Relaxed crystal structures

MnAl3Ge (I4/mmm), relaxed in r2SCAN:
{"group": "I4/mmm", "cell": {"a": 3.929, "c": 20.219}, "sites": [["Mn", "2a", 0, 0, 0], ["Mn", "2b", 0, 0, 0.5], ["Al", "4e", 0, 0, 0.1883], ["Al", "8g", 0, 0.5, 0.0834], ["Ge", "4e", 0, 0, 0.3168]]}

MnAl3Ge (F-43m), relaxed in r2SCAN:
{"group": "F-43m", "cell": {"a": 10.761}, "sites": [["Mn", "16e", 0.3392, 0.3392, 0.3392], ["Ge", "16e", 0.1099, 0.1099, 0.1099], ["Al", "24f", 0.3073, 0, 0], ["Al", "24g", 0.5603, 0.25, 0.25]]}

MnAl3Ge (R-3m), relaxed in r2SCAN:
{"group": "R-3m", "cell": {"a": 8.028, "c": 4.747}, "sites": [["Mn", "3a", 0, 0, 0], ["Ge", "3b", 0, 0, 0.5], ["Al", "9d", 0.5, 0, 0.5]]}

MnAl3Ge (Pmm2), relaxed in r2SCAN:
{"group": "Pmm2", "cell": {"a": 3.884, "b": 3.919, "c": 21.778}, "sites": [["Al", "1b", 0, 0.5, 0], ["Al", "1c", 0.5, 0, 0.0065], ["Mn", "1d", 0.5, 0.5, 0.0893], ["Al", "1a", 0, 0, 0.0933], ["Al", "1b", 0, 0.5, 0.1817], ["Al", "1c", 0.5, 0, 0.1818], ["Mn", "1a", 0, 0, 0.2637], ["Mn", "1d", 0.5, 0.5, 0.2642], ["Al", "1b", 0, 0.5, 0.3459], ["Al", "1c", 0.5, 0, 0.3463], ["Mn", "1a", 0, 0, 0.4361], ["Al", "1d", 0.5, 0.5, 0.4361], ["Al", "1b", 0, 0.5, 0.5248], ["Al", "1c", 0.5, 0, 0.5258], ["Al", "1a", 0, 0, 0.628], ["Al", "1d", 0.5, 0.5, 0.6163], ["Ge", "1b", 0, 0.5, 0.7067], ["Ge", "1d", 0.5, 0.5, 0.7796], ["Ge", "1c", 0.5, 0, 0.8468], ["Ge", "1a", 0, 0, 0.9201]]}

MnAl3Ge (Pmm2), relaxed in r2SCAN:
{"group": "Pmm2", "cell": {"a": 3.817, "b": 3.875, "c": 22.204}, "sites": [["Al", "1b", 0, 0.5, 0], ["Al", "1c", 0.5, 0, 0.0072], ["Mn", "1a", 0, 0, 0.0974], ["Al", "1d", 0.5, 0.5, 0.09], ["Al", "1b", 0, 0.5, 0.1822], ["Al", "1c", 0.5, 0, 0.1818], ["Al", "1a", 0, 0, 0.2705], ["Mn", "1d", 0.5, 0.5, 0.2718], ["Al", "1b", 0, 0.5, 0.3595], ["Al", "1c", 0.5, 0, 0.3601], ["Mn", "1a", 0, 0, 0.4471], ["Al", "1d", 0.5, 0.5, 0.4497], ["Al", "1b", 0, 0.5, 0.5365], ["Al", "1c", 0.5, 0, 0.5389], ["Al", "1a", 0, 0, 0.6337], ["Mn", "1d", 0.5, 0.5, 0.6208], ["Ge", "1b", 0, 0.5, 0.7082], ["Ge", "1d", 0.5, 0.5, 0.7781], ["Ge", "1c", 0.5, 0, 0.8449], ["Ge", "1a", 0, 0, 0.9184]]}

MnAl3Ge (P1), relaxed in r2SCAN:
{"group": "P1", "cell": {"a": 5.105, "b": 5.215, "c": 9.194, "alpha": 73.55, "beta": 88.67, "gamma": 79.91}, "sites": [["Mn", "1a", 0, 0, 0], ["Mn", "1a", 0.0116, 0.27, 0.4434], ["Mn", "1a", 0.669, 0.4573, 0.7364], ["Al", "1a", 0.1802, 0.343, 0.7199], ["Al", "1a", 0.2652, 0.5313, 0.1961], ["Al", "1a", 0.2725, 0.9923, 0.269], ["Al", "1a", 0.3591, 0.8728, 0.5826], ["Al", "1a", 0.384, 0.7319, 0.8893], ["Al", "1a", 0.744, 0.684, 0.2193], ["Al", "1a", 0.7505, 0.1803, 0.2257], ["Al", "1a", 0.8847, 0.7612, 0.4875], ["Al", "1a", 0.9147, 0.5253, 0.9641], ["Ge", "1a", 0.4697, 0.167, 0.9745], ["Ge", "1a", 0.4909, 0.3938, 0.4852], ["Ge", "1a", 0.8544, 0.9678, 0.7213]]}

MnAl3Ge (Pmm2), relaxed in r2SCAN:
{"group": "Pmm2", "cell": {"a": 3.853, "b": 3.93, "c": 22.007}, "sites": [["Al", "1b", 0, 0.5, 0], ["Al", "1c", 0.5, 0, 0.008], ["Mn", "1a", 0, 0, 0.0975], ["Al", "1d", 0.5, 0.5, 0.0925], ["Al", "1b", 0, 0.5, 0.1833], ["Al", "1c", 0.5, 0, 0.1836], ["Mn", "1a", 0, 0, 0.2726], ["Al", "1d", 0.5, 0.5, 0.2724], ["Al", "1b", 0, 0.5, 0.3626], ["Al", "1c", 0.5, 0, 0.3622], ["Al", "1a", 0, 0, 0.4513], ["Mn", "1d", 0.5, 0.5, 0.4532], ["Al", "1b", 0, 0.5, 0.5396], ["Al", "1c", 0.5, 0, 0.5425], ["Al", "1a", 0, 0, 0.6336], ["Mn", "1d", 0.5, 0.5, 0.6261], ["Ge", "1b", 0, 0.5, 0.7093], ["Ge", "1d", 0.5, 0.5, 0.7793], ["Ge", "1c", 0.5, 0, 0.8456], ["Ge", "1a", 0, 0, 0.9198]]}

MnAl3Ge (Cmcm), relaxed in r2SCAN:
{"group": "Cmcm", "cell": {"a": 3.872, "b": 45.968, "c": 3.874}, "sites": [["Ge", "4c", 0, 0.016, 0.25], ["Ge", "4c", 0, 0.5475, 0.25], ["Al", "4c", 0, 0.4199, 0.25], ["Mn", "4c", 0, 0.6236, 0.25], ["Al", "4c", 0, 0.8805, 0.25], ["Al", "4c", 0, 0.1637, 0.25], ["Al", "4c", 0, 0.3355, 0.25], ["Mn", "4c", 0, 0.7922, 0.25], ["Al", "4c", 0, 0.7067, 0.25], ["Al", "4c", 0, 0.2499, 0.25]]}

MnAl3Ge (Cmcm), relaxed in r2SCAN:
{"group": "Cmcm", "cell": {"a": 3.816, "b": 43.204, "c": 3.853}, "sites": [["Ge", "4c", 0, 0.022, 0.25], ["Ge", "4c", 0, 0.5671, 0.25], ["Al", "4c", 0, 0.934, 0.25], ["Mn", "4c", 0, 0.3861, 0.25], ["Al", "4c", 0, 0.1131, 0.25], ["Al", "4c", 0, 0.6591, 0.25], ["Al", "4c", 0, 0.8412, 0.25], ["Mn", "4c", 0, 0.2046, 0.25], ["Al", "4c", 0, 0.2957, 0.25], ["Al", "4c", 0, 0.7499, 0.25]]}

MnAl3Ge (Imm2), relaxed in r2SCAN:
{"group": "Imm2", "cell": {"a": 3.841, "b": 3.886, "c": 44.063}, "sites": [["Al", "2b", 0, 0.5, 0.0036], ["Al", "2b", 0, 0.5, 0.5009], ["Mn", "2a", 0, 0, 0.0465], ["Al", "2a", 0, 0, 0.5463], ["Al", "2b", 0, 0.5, 0.0909], ["Al", "2b", 0, 0.5, 0.5907], ["Al", "2a", 0, 0, 0.1354], ["Mn", "2a", 0, 0, 0.6355], ["Al", "2b", 0, 0.5, 0.18], ["Al", "2b", 0, 0.5, 0.6803], ["Mn", "2a", 0, 0, 0.2239], ["Al", "2a", 0, 0, 0.7254], ["Al", "2b", 0, 0.5, 0.269], ["Al", "2b", 0, 0.5, 0.7702], ["Al", "2a", 0, 0, 0.3178], ["Mn", "2a", 0, 0, 0.8113], ["Ge", "2b", 0, 0.5, 0.3554], ["Ge", "2a", 0, 0, 0.8903], ["Ge", "2b", 0, 0.5, 0.9241], ["Ge", "2a", 0, 0, 0.4611]]}

MnAl3Ge (Pmm2), relaxed in r2SCAN:
{"group": "Pmm2", "cell": {"a": 3.866, "b": 3.861, "c": 86.334}, "sites": [["Al", "1b", 0, 0.5, 0.9976], ["Al", "1c", 0.5, 0, -0.0007], ["Mn", "1d", 0.5, 0.5, 0.021], ["Al", "1a", 0, 0, 0.0209], ["Al", "1b", 0, 0.5, 0.0437], ["Al", "1c", 0.5, 0, 0.0437], ["Mn", "1a", 0, 0, 0.0665], ["Al", "1d", 0.5, 0.5, 0.0663], ["Al", "1b", 0, 0.5, 0.0891], ["Al", "1c", 0.5, 0, 0.0891], ["Mn", "1d", 0.5, 0.5, 0.1118], ["Al", "1a", 0, 0, 0.1118], ["Al", "1b", 0, 0.5, 0.1344], ["Al", "1c", 0.5, 0, 0.1344], ["Mn", "1a", 0, 0, 0.1571], ["Al", "1d", 0.5, 0.5, 0.1571], ["Al", "1b", 0, 0.5, 0.1797], ["Al", "1c", 0.5, 0, 0.1797], ["Mn", "1d", 0.5, 0.5, 0.2024], ["Al", "1a", 0, 0, 0.2024], ["Al", "1b", 0, 0.5, 0.225], ["Al", "1c", 0.5, 0, 0.225], ["Mn", "1a", 0, 0, 0.2476], ["Al", "1d", 0.5, 0.5, 0.2476], ["Al", "1b", 0, 0.5, 0.2703], ["Al", "1c", 0.5, 0, 0.2703], ["Mn", "1d", 0.5, 0.5, 0.2929], ["Al", "1a", 0, 0, 0.2929], ["Al", "1b", 0, 0.5, 0.3156], ["Al", "1c", 0.5, 0, 0.3155], ["Mn", "1a", 0, 0, 0.3382], ["Al", "1d", 0.5, 0.5, 0.3382], ["Al", "1b", 0, 0.5, 0.3608], ["Al", "1c", 0.5, 0, 0.3608], ["Mn", "1d", 0.5, 0.5, 0.3834], ["Al", "1a", 0, 0, 0.3834], ["Al", "1b", 0, 0.5, 0.4061], ["Al", "1c", 0.5, 0, 0.4061], ["Mn", "1a", 0, 0, 0.4287], ["Al", "1d", 0.5, 0.5, 0.4287], ["Al", "1b", 0, 0.5, 0.4513], ["Al", "1c", 0.5, 0, 0.4514], ["Mn", "1d", 0.5, 0.5, 0.474], ["Al", "1a", 0, 0, 0.474], ["Al", "1b", 0, 0.5, 0.4967], ["Al", "1c", 0.5, 0, 0.4966], ["Mn", "1a", 0, 0, 0.5193], ["Al", "1d", 0.5, 0.5, 0.5193], ["Al", "1b", 0, 0.5, 0.5419], ["Al", "1c", 0.5, 0, 0.5419], ["Mn", "1d", 0.5, 0.5, 0.5646], ["Al", "1a", 0, 0, 0.5646], ["Al", "1b", 0, 0.5, 0.5872], ["Al", "1c", 0.5, 0, 0.5872], ["Mn", "1a", 0, 0, 0.6098], ["Al", "1d", 0.5, 0.5, 0.6099], ["Al", "1b", 0, 0.5, 0.6325], ["Al", "1c", 0.5, 0, 0.6325], ["Mn", "1d", 0.5, 0.5, 0.655], ["Al", "1a", 0, 0, 0.6555], ["Al", "1b", 0, 0.5, 0.6778], ["Al", "1c", 0.5, 0, 0.6783], ["Mn", "1a", 0, 0, 0.6999], ["Al", "1d", 0.5, 0.5, 0.7012], ["Ge", "1b", 0, 0.5, 0.721], ["Ge", "1d", 0.5, 0.5, 0.739], ["Ge", "1c", 0.5, 0, 0.7559], ["Ge", "1a", 0, 0, 0.7728], ["Ge", "1b", 0, 0.5, 0.7897], ["Ge", "1d", 0.5, 0.5, 0.8065], ["Ge", "1c", 0.5, 0, 0.8234], ["Ge", "1a", 0, 0, 0.8403], ["Ge", "1b", 0, 0.5, 0.8571], ["Ge", "1d", 0.5, 0.5, 0.874], ["Ge", "1c", 0.5, 0, 0.8909], ["Ge", "1a", 0, 0, 0.9077], ["Ge", "1b", 0, 0.5, 0.9247], ["Ge", "1d", 0.5, 0.5, 0.9415], ["Ge", "1c", 0.5, 0, 0.9586], ["Ge", "1a", 0, 0, 0.9773]]}

MnAl3Ge (P-1), relaxed in r2SCAN:
{"group": "P-1", "cell": {"a": 4.934, "b": 5.492, "c": 6.068, "alpha": 102.64, "beta": 96.17, "gamma": 105.53}, "sites": [["Mn", "2i", 0.1169, 0.4538, 0.204], ["Al", "2i", 0.1021, 0.9337, 0.1859], ["Al", "2i", 0.3213, 0.3367, 0.5943], ["Al", "2i", 0.4794, 0.7323, 0.9808], ["Ge", "2i", 0.2443, 0.8333, 0.5994]]}

MnAl3Ge (P-1), no spin, relaxed in r2SCAN:
{"group": "P-1", "cell": {"a": 4.974, "b": 5.109, "c": 6.174, "alpha": 100.5, "beta": 96.55, "gamma": 105.09}, "sites": [["Mn", "2i", 0.1512, 0.4418, 0.2088], ["Al", "2i", 0.0822, 0.9055, 0.1653], ["Al", "2i", 0.3683, 0.3001, 0.5846], ["Al", "2i", 0.4416, 0.7137, 0.9483], ["Ge", "2i", 0.1688, 0.7776, 0.5697]]}

MnAl3Ge (Pmm2), no spin, relaxed in r2SCAN:
{"group": "Pmm2", "cell": {"a": 3.785, "b": 3.786, "c": 85.431}, "sites": [["Al", "1b", 0, 0.5, 0.9976], ["Al", "1c", 0.5, 0, -0.0005], ["Mn", "1d", 0.5, 0.5, 0.0196], ["Al", "1a", 0, 0, 0.0206], ["Al", "1b", 0, 0.5, 0.0425], ["Al", "1c", 0.5, 0, 0.0425], ["Mn", "1a", 0, 0, 0.0651], ["Al", "1d", 0.5, 0.5, 0.0651], ["Al", "1b", 0, 0.5, 0.0876], ["Al", "1c", 0.5, 0, 0.0876], ["Mn", "1d", 0.5, 0.5, 0.1101], ["Al", "1a", 0, 0, 0.11], ["Al", "1b", 0, 0.5, 0.1325], ["Al", "1c", 0.5, 0, 0.1325], ["Mn", "1a", 0, 0, 0.155], ["Al", "1d", 0.5, 0.5, 0.155], ["Al", "1b", 0, 0.5, 0.1775], ["Al", "1c", 0.5, 0, 0.1775], ["Mn", "1d", 0.5, 0.5, 0.1999], ["Al", "1a", 0, 0, 0.1999], ["Al", "1b", 0, 0.5, 0.2224], ["Al", "1c", 0.5, 0, 0.2224], ["Mn", "1a", 0, 0, 0.2449], ["Al", "1d", 0.5, 0.5, 0.2449], ["Al", "1b", 0, 0.5, 0.2673], ["Al", "1c", 0.5, 0, 0.2673], ["Mn", "1d", 0.5, 0.5, 0.2898], ["Al", "1a", 0, 0, 0.2898], ["Al", "1b", 0, 0.5, 0.3123], ["Al", "1c", 0.5, 0, 0.3123], ["Mn", "1a", 0, 0, 0.3347], ["Al", "1d", 0.5, 0.5, 0.3347], ["Al", "1b", 0, 0.5, 0.3572], ["Al", "1c", 0.5, 0, 0.3572], ["Mn", "1d", 0.5, 0.5, 0.3797], ["Al", "1a", 0, 0, 0.3797], ["Al", "1b", 0, 0.5, 0.4021], ["Al", "1c", 0.5, 0, 0.4021], ["Mn", "1a", 0, 0, 0.4246], ["Al", "1d", 0.5, 0.5, 0.4246], ["Al", "1b", 0, 0.5, 0.4471], ["Al", "1c", 0.5, 0, 0.4471], ["Mn", "1d", 0.5, 0.5, 0.4695], ["Al", "1a", 0, 0, 0.4695], ["Al", "1b", 0, 0.5, 0.492], ["Al", "1c", 0.5, 0, 0.492], ["Mn", "1a", 0, 0, 0.5145], ["Al", "1d", 0.5, 0.5, 0.5145], ["Al", "1b", 0, 0.5, 0.537], ["Al", "1c", 0.5, 0, 0.537], ["Mn", "1d", 0.5, 0.5, 0.5594], ["Al", "1a", 0, 0, 0.5594], ["Al", "1b", 0, 0.5, 0.5819], ["Al", "1c", 0.5, 0, 0.5819], ["Mn", "1a", 0, 0, 0.6043], ["Al", "1d", 0.5, 0.5, 0.6044], ["Al", "1b", 0, 0.5, 0.6269], ["Al", "1c", 0.5, 0, 0.6269], ["Mn", "1d", 0.5, 0.5, 0.6491], ["Al", "1a", 0, 0, 0.6496], ["Al", "1b", 0, 0.5, 0.6718], ["Al", "1c", 0.5, 0, 0.6722], ["Mn", "1a", 0, 0, 0.6933], ["Al", "1d", 0.5, 0.5, 0.6952], ["Ge", "1b", 0, 0.5, 0.7151], ["Ge", "1d", 0.5, 0.5, 0.7333], ["Ge", "1c", 0.5, 0, 0.7506], ["Ge", "1a", 0, 0, 0.768], ["Ge", "1b", 0, 0.5, 0.7853], ["Ge", "1d", 0.5, 0.5, 0.8026], ["Ge", "1c", 0.5, 0, 0.8199], ["Ge", "1a", 0, 0, 0.8371], ["Ge", "1b", 0, 0.5, 0.8544], ["Ge", "1d", 0.5, 0.5, 0.8717], ["Ge", "1c", 0.5, 0, 0.889], ["Ge", "1a", 0, 0, 0.9063], ["Ge", "1b", 0, 0.5, 0.9236], ["Ge", "1d", 0.5, 0.5, 0.9408], ["Ge", "1c", 0.5, 0, 0.9583], ["Ge", "1a", 0, 0, 0.977]]}

MnAl3Ge (Cm), relaxed in r2SCAN:
{"group": "Cm", "cell": {"a": 8.928, "b": 3.785, "c": 6.288, "beta": 134.39}, "sites": [["Mn", "2a", 0, 0, 0], ["Al", "2a", 0.2021, 0, 0.5945], ["Al", "2a", 0.3946, 0, 0.1948], ["Al", "2a", 0.7941, 0, 0.4001], ["Ge", "2a", 0.6094, 0, 0.8104]]}

MnAl3Ge (P21), relaxed in r2SCAN:
{"group": "P2_1", "cell": {"a": 4.963, "b": 9.008, "c": 6.723, "beta": 91.39}, "sites": [["Mn", "2a", 0.0981, 0, 0.1458], ["Mn", "2a", 0.3964, 0.7327, 0.3695], ["Al", "2a", 0.1077, 0.3233, 0.5984], ["Al", "2a", 0.1464, 0.7438, 0.0104], ["Al", "2a", 0.3458, 0.1055, 0.8739], ["Al", "2a", 0.3701, 0.9939, 0.4886], ["Al", "2a", 0.374, 0.2374, 0.2598], ["Al", "2a", 0.4122, 0.4118, 0.8903], ["Ge", "2a", 0.1388, 0.4939, 0.2181], ["Ge", "2a", 0.1489, 0.6402, 0.6358]]}
